Relaxed crystal structures

CeMnO3 (Pnma), relaxed in r2SCAN+U:
{"group": "Pbnm", "cell": {"a": 5.437, "b": 5.748, "c": 7.887}, "sites": [["Ce", "4c", 0.9824, 0.0635, 0.25], ["Mn", "4b", 0.5, 0, 0], ["O", "4c", 0.1165, 0.4576, 0.25], ["O", "8d", 0.6969, 0.3098, 0.0602]]}
